Relaxed structures: I4/mcm Ta2B(101) on Pnma Tl2BeF4(001)

2 cells of Ta2B(101) on 1 of Tl2BeF4(001), with [010] along [010]; the film is strained by +0.7% and −0.6% in the plane and +0.1% along its normal. The learned potential PET-MAD placed the film on the substrate, for up to three pairs of terminations. DFT then relaxed up to 6 Å on each side of the interface, with the rest of the substrate held and the rest of the film rigid, and the same atoms of each slab alone.

The interface (14 B, 8 Be, 32 F, 28 Ta and 16 Tl atoms), relaxed in r2SCAN+rVV10:
98
Lattice="5.7316 0 0 0 7.598 0 0 0 48" pbc="T T F"
Tl 1.445 7.379 7.449
F 3.005 5.403 8.092
F 5.595 5.418 8.093
Tl 4.298 2.764 8.534
F 1.434 2.255 8.677
Be 4.296 5.963 8.728
F 4.288 7.511 8.667
Be 1.431 1.792 10.149
F 1.426 0.241 10.209
F 4.298 5.412 10.208
Tl 1.434 5.031 10.421
F 0.164 2.38 10.844
F 2.698 2.377 10.848
Tl 4.296 0.17 11.432
Tl 4.299 3.899 12.688
F 0.161 6.196 13.125
F 2.705 6.196 13.125
Tl 1.433 1.255 13.704
F 1.433 4.07 13.712
Be 1.433 5.613 13.801
F 4.299 1.483 13.976
F 1.433 6.114 15.284
Be 4.299 1.985 15.46
F 4.299 3.528 15.549
Tl 4.299 6.343 15.556
F 3.027 1.402 16.135
F 5.571 1.402 16.135
Tl 1.433 3.699 16.572
Tl 1.433 7.498 17.782
F 3.027 5.201 18.218
F 5.571 5.201 18.218
Tl 4.299 2.544 18.797
F 4.299 7.327 18.805
Be 4.299 5.784 18.894
F 1.433 2.315 19.07
F 4.299 5.282 20.378
F 1.433 0.271 20.642
Be 1.433 1.814 20.553
Tl 1.433 5.054 20.649
F 0.161 2.397 21.229
F 2.705 2.397 21.229
Tl 4.322 0.035 21.678
Tl 4.284 3.76 22.927
F 2.725 5.899 22.895
F 0.178 5.879 23.035
Be 1.494 5.701 23.847
Tl 1.353 1.625 24.146
F 1.584 4.271 24.406
F 1.575 6.795 24.934
F 4.228 1.512 24.987
Tl 4.18 5.901 25.73
Be 4.121 1.668 26.477
F 4.569 3.11 26.946
F 2.613 1.444 26.957
F 4.863 0.502 27.217
Tl 1.392 5.615 27.613
Ta 2.271 0.577 28.843
Ta 5.054 3.999 28.814
Ta 5.109 7.328 29.321
B 3.257 5.897 29.379
B 0.413 2.027 29.475
Ta 2.204 3.489 29.511
Ta 4.141 1.935 30.729
Ta 1.269 5.772 30.728
B 3.226 7.146 30.823
B 0.354 3.346 30.916
Ta 4.231 5.007 31.328
Ta 1.363 1.182 31.395
Ta 2.255 3.568 32.546
Ta 5.103 7.355 32.541
B 0.371 5.127 32.927
B 3.238 1.343 32.953
Ta 5.153 2.829 33.187
Ta 2.287 6.616 33.175
Ta 1.308 1.316 34.423
Ta 4.174 5.115 34.423
B 3.218 2.851 34.734
B 0.352 6.65 34.734
Ta 4.172 0.584 35.041
Ta 1.306 4.383 35.041
Ta 5.158 2.864 36.297
Ta 2.292 6.663 36.297
B 0.37 0.503 36.472
B 3.235 4.302 36.472
Ta 2.23 2.128 36.917
Ta 5.096 5.927 36.917
Ta 4.253 0.73 38.103
Ta 1.388 4.529 38.103
B 0.379 2.383 38.575
B 3.245 6.182 38.575
Ta 4.125 3.766 38.765
Ta 1.259 7.565 38.765
Ta 2.223 2.2 40.024
Ta 5.089 5.999 40.024
B 0.405 3.638 40.06
B 3.271 7.437 40.06
Ta 5.092 1.49 40.519
Ta 2.226 5.288 40.519

The slab of Pnma Tl2BeF4(001) alone (8 Be, 32 F and 16 Tl atoms), relaxed in r2SCAN+rVV10:
56
Lattice="5.7316 0 0 0 7.598 0 0 0 33.6" pbc="T T F"
Tl 1.445 7.379 7.05
F 3.005 5.403 7.693
F 5.595 5.418 7.694
Tl 4.298 2.764 8.136
F 1.434 2.255 8.278
Be 4.296 5.963 8.329
F 4.288 7.511 8.268
F 1.426 0.241 9.81
Be 1.431 1.792 9.75
F 4.298 5.412 9.809
Tl 1.434 5.031 10.022
F 0.164 2.38 10.445
F 2.698 2.377 10.449
Tl 4.296 0.17 11.033
Tl 4.299 3.899 12.289
F 0.161 6.196 12.726
F 2.705 6.196 12.726
Tl 1.433 1.255 13.305
F 1.433 4.07 13.313
Be 1.433 5.613 13.402
F 4.299 1.483 13.577
F 1.433 6.114 14.885
Be 4.299 1.985 15.061
F 4.299 3.528 15.149
Tl 4.299 6.343 15.157
F 3.027 1.402 15.736
F 5.571 1.402 15.736
Tl 1.433 3.699 16.173
Tl 1.433 7.498 17.383
F 3.027 5.201 17.819
F 5.571 5.201 17.819
Tl 4.299 2.544 18.398
F 4.299 7.327 18.406
Be 4.299 5.784 18.495
F 1.433 2.315 18.671
F 4.299 5.282 19.978
F 1.433 0.271 20.243
Be 1.433 1.814 20.154
Tl 1.433 5.054 20.25
F 0.161 2.397 20.829
F 2.705 2.397 20.829
Tl 4.299 0.126 21.329
Tl 4.301 3.99 22.503
F 0.168 6.198 23.156
F 2.702 6.187 23.155
Tl 1.438 1.246 23.553
F 4.315 1.63 23.731
F 1.424 4.04 23.771
Be 1.433 5.594 23.847
Be 4.309 2.172 25.219
F 4.258 3.716 25.288
F 1.439 6.038 25.324
Tl 4.3 6.574 25.415
F 3.028 1.577 25.847
F 5.62 1.639 25.836
Tl 1.488 3.57 26.481

The strained slab of I4/mcm Ta2B(101) alone (14 B and 28 Ta atoms), relaxed in r2SCAN+rVV10:
42
Lattice="5.7316 0 0 0 7.598 0 0 0 25.6" pbc="T T F"
Ta 2.264 0.489 7.021
Ta 5.13 4.288 7.021
B 0.386 2.123 7.483
Ta 2.229 3.509 7.538
B 3.252 5.922 7.483
Ta 5.095 7.308 7.538
Ta 4.132 1.977 8.756
Ta 1.266 5.777 8.756
B 0.371 3.366 8.979
B 3.236 7.165 8.979
Ta 1.371 1.214 9.427
Ta 4.237 5.013 9.427
Ta 2.249 3.591 10.613
Ta 5.115 7.39 10.613
B 3.241 1.361 11.006
B 0.376 5.16 11.006
Ta 5.148 2.85 11.248
Ta 2.282 6.649 11.248
Ta 1.31 1.347 12.493
Ta 4.176 5.146 12.493
B 3.22 2.883 12.804
B 0.354 6.682 12.804
Ta 4.173 0.616 13.11
Ta 1.307 4.415 13.11
Ta 5.16 2.895 14.366
Ta 2.294 6.694 14.366
B 0.371 0.534 14.541
B 3.237 4.333 14.541
Ta 2.231 2.16 14.987
Ta 5.097 5.959 14.987
Ta 4.255 0.762 16.173
Ta 1.389 4.561 16.173
B 0.381 2.415 16.645
B 3.246 6.214 16.645
Ta 4.126 3.798 16.834
Ta 1.26 7.597 16.834
Ta 2.224 2.232 18.094
B 0.406 3.67 18.13
Ta 5.09 6.031 18.094
B 3.272 7.469 18.13
Ta 5.093 1.521 18.588
Ta 2.228 5.32 18.588
